Relaxed surfaces of AlAsO4 (P21/c)

Miller indices refer to the conventional cell with roughly a = 5.7 Å, b = 4.3 Å, c = 5.2 Å, beta = 123.1°. A slab's termination, or an adsorbate's site, needn't be the most stable one. Unless it was free, the lattice is the bulk crystal's, which may come from another functional.

A (011) slab (8 Al, 8 As and 32 O atoms), relaxed in r2SCAN+rVV10:
48
Lattice="5.6439 0 0 -2.8036 6.1574 0 0 0 25.5976" pbc="T T F"
O 2.799 0.102 6.846
O 2.717 6.094 6.963
As 4.113 0.012 7.918
Al 1.378 0.007 7.989
O 1.315 1.959 8.022
O -1.369 4.205 8.021
O 1.345 4.244 8.022
O 4.241 1.927 8.101
As -0.018 3.088 8.331
Al 2.788 3.09 8.338
O 2.867 0.022 9.27
O 2.839 6.118 9.359
O 0.02 3.138 10.076
O 2.784 3.071 10.141
As 0.024 0.01 11.127
Al 2.844 0.012 11.151
O 1.413 1.253 11.198
O -1.421 5.004 11.232
O 4.305 1.169 11.253
Al -1.391 3.084 11.338
O 1.465 4.935 11.294
As 1.455 3.093 11.365
O 2.826 3.044 12.529
O 0.079 3.106 12.46
O 2.798 0.006 13.137
O 0.051 0.067 13.068
As 1.422 0.018 14.233
Al 4.268 0.027 14.26
O 4.216 1.943 14.344
O -1.391 4.334 14.304
O 1.464 1.858 14.4
Al 0.033 3.1 14.446
O 1.495 4.264 14.366
As 2.853 3.101 14.47
O 0.093 0.04 15.457
O 0.053 6.13 15.521
O 2.879 3.15 16.239
O 0.011 3.089 16.328
Al 0.089 0.022 17.259
As 2.895 0.024 17.267
O 4.28 1.184 17.497
O 1.562 1.152 17.575
Al 1.499 3.105 17.609
O -1.272 5.025 17.576
O 1.443 5.064 17.576
As -1.236 3.1 17.679
O 3 3.174 18.634
O 0.079 3.01 18.752

A (001) slab (6 Al, 6 As and 24 O atoms), relaxed in r2SCAN+rVV10:
36
Lattice="4.3493 0 0 0 5.6439 0 0 0 26.4795" pbc="T T F"
O 0.547 1.291 6.838
O 0.768 4.236 6.874
Al 0.112 2.799 7.822
As 0.147 5.559 7.777
O 3.416 4.296 8.51
O 3.372 1.417 8.582
O 1.247 0.039 9.181
O 1.35 2.791 9.163
As 2.232 1.446 9.963
Al 2.198 4.261 9.966
O 3.019 0.075 10.787
O 3.114 2.838 10.788
O 0.947 1.472 11.33
O 0.844 4.214 11.326
Al 0.035 0.037 12.147
As 0.039 2.858 12.15
O 3.574 1.504 12.972
O 3.481 4.246 12.971
O 1.306 2.892 13.508
O 1.399 5.633 13.508
Al 2.21 1.456 14.333
As 2.214 4.279 14.329
O 3.122 0.021 15.15
O 3.019 2.924 15.154
O 0.844 1.418 15.692
O 0.939 4.3 15.692
As 0.057 0.048 16.517
Al 0.023 2.876 16.513
O 3.421 1.455 17.299
O 3.525 4.346 17.316
O 1.197 0.077 17.898
O 1.242 2.841 17.97
As 2.322 1.579 18.703
Al 2.287 4.339 18.657
O 2.722 0.203 19.642
O 2.942 2.902 19.606

A (010) slab (6 Al, 6 As and 24 O atoms), relaxed in r2SCAN+rVV10:
36
Lattice="5.1823 0 0 -2.1291 4.7467 0 0 0 26.5953" pbc="T T F"
O 1.359 0.771 6.886
O 2.702 3.145 6.925
As 1.591 2.192 7.815
Al -2.045 4.667 7.904
O 0.003 1.752 8.566
O 1.506 4.073 8.681
O 2.621 1.652 9.168
O -0.991 4.075 9.274
Al -1.04 2.381 10.039
As 0.521 4.726 10.02
O 4.072 0.698 10.827
O 0.459 3.116 10.909
O 1.529 0.746 11.32
O 3.002 3.059 11.417
Al 0.039 0.002 12.206
As 1.569 2.364 12.21
O 0.128 1.687 13.005
O 1.612 3.991 13.095
O 2.677 1.617 13.501
O -0.937 4.06 13.59
Al -1.025 2.375 14.39
As 0.505 4.737 14.385
O 4.067 0.686 15.179
O 0.465 3.119 15.275
O 1.523 0.742 15.686
O 3.007 3.071 15.769
Al 0.025 0.008 16.556
As 1.586 2.353 16.575
O 0.074 1.702 17.322
O 1.557 4.026 17.427
O 2.571 1.699 17.914
O -1.061 4.126 18.029
Al -0.981 2.294 18.691
As 0.526 4.565 18.78
O 3.767 0.772 19.67
O 0.295 3.144 19.709

A (011) slab (12 Al, 12 As and 48 O atoms), relaxed in r2SCAN+rVV10 with the first 24 atoms held:
72
Lattice="5.6439 0 0 -2.8036 6.1574 0 0 0 31.755" pbc="T T F"
O 0.052 0.072 13.117
O 2.793 -0.001 13.181
As 1.439 0.02 14.338
Al 4.26 0.02 14.338
O 4.213 1.941 14.32
Al 0.037 3.098 14.338
As 2.859 3.098 14.338
O -1.398 4.319 14.283
O 1.472 1.878 14.393
O 1.505 4.255 14.356
O 0.084 0.04 15.495
O 0.022 6.125 15.559
O 2.892 3.157 16.196
O -0.011 3.085 16.26
Al 0.037 0.026 17.417
As 2.859 0.026 17.417
O 1.505 1.183 17.435
O 4.245 1.247 17.362
As -1.365 3.105 17.417
Al 1.457 3.105 17.417
O 1.409 5.026 17.399
O -1.332 4.963 17.472
O 0.022 3.053 18.638
O 2.925 3.125 18.574
O 2.805 0.107 6.882
O 2.722 6.093 7
Al 1.382 0.008 8.025
As 4.119 0.014 7.958
O 1.318 1.959 8.017
O -1.366 4.206 8.016
O 1.346 4.243 8.023
O 4.244 1.931 8.106
As -0.015 3.088 8.313
Al 2.791 3.092 8.319
O 2.869 0.02 9.305
O 2.84 6.123 9.4
O 0.022 3.138 10.063
O 2.783 3.075 10.121
As 0.025 0.013 11.189
Al 2.843 0.011 11.211
O 1.417 1.261 11.213
O 4.301 1.174 11.277
Al -1.391 3.086 11.307
As 1.445 3.095 11.323
O 1.463 4.928 11.311
O -1.42 5.001 11.253
O 0.078 3.106 12.433
O 2.826 3.043 12.49
O -0.005 0.018 19.322
O 2.891 0.081 19.265
Al 1.464 0.038 20.448
As 4.273 0.03 20.432
O 1.451 4.353 20.444
O 4.3 1.863 20.542
O 1.416 1.951 20.478
Al 2.875 3.114 20.544
O -1.31 4.281 20.502
As 0.049 3.111 20.566
O 2.934 0.049 21.634
O -2.752 6.144 21.692
O 0.074 3.158 22.355
O 2.849 3.105 22.45
As 0.089 0.036 23.442
Al 2.926 0.032 23.436
O 1.473 1.194 23.649
O 4.4 1.165 23.738
Al -1.309 3.116 23.73
O 1.568 5.038 23.732
O -1.364 5.075 23.739
As 1.599 3.111 23.797
O 0.192 3.189 24.755
O 2.912 3.018 24.873
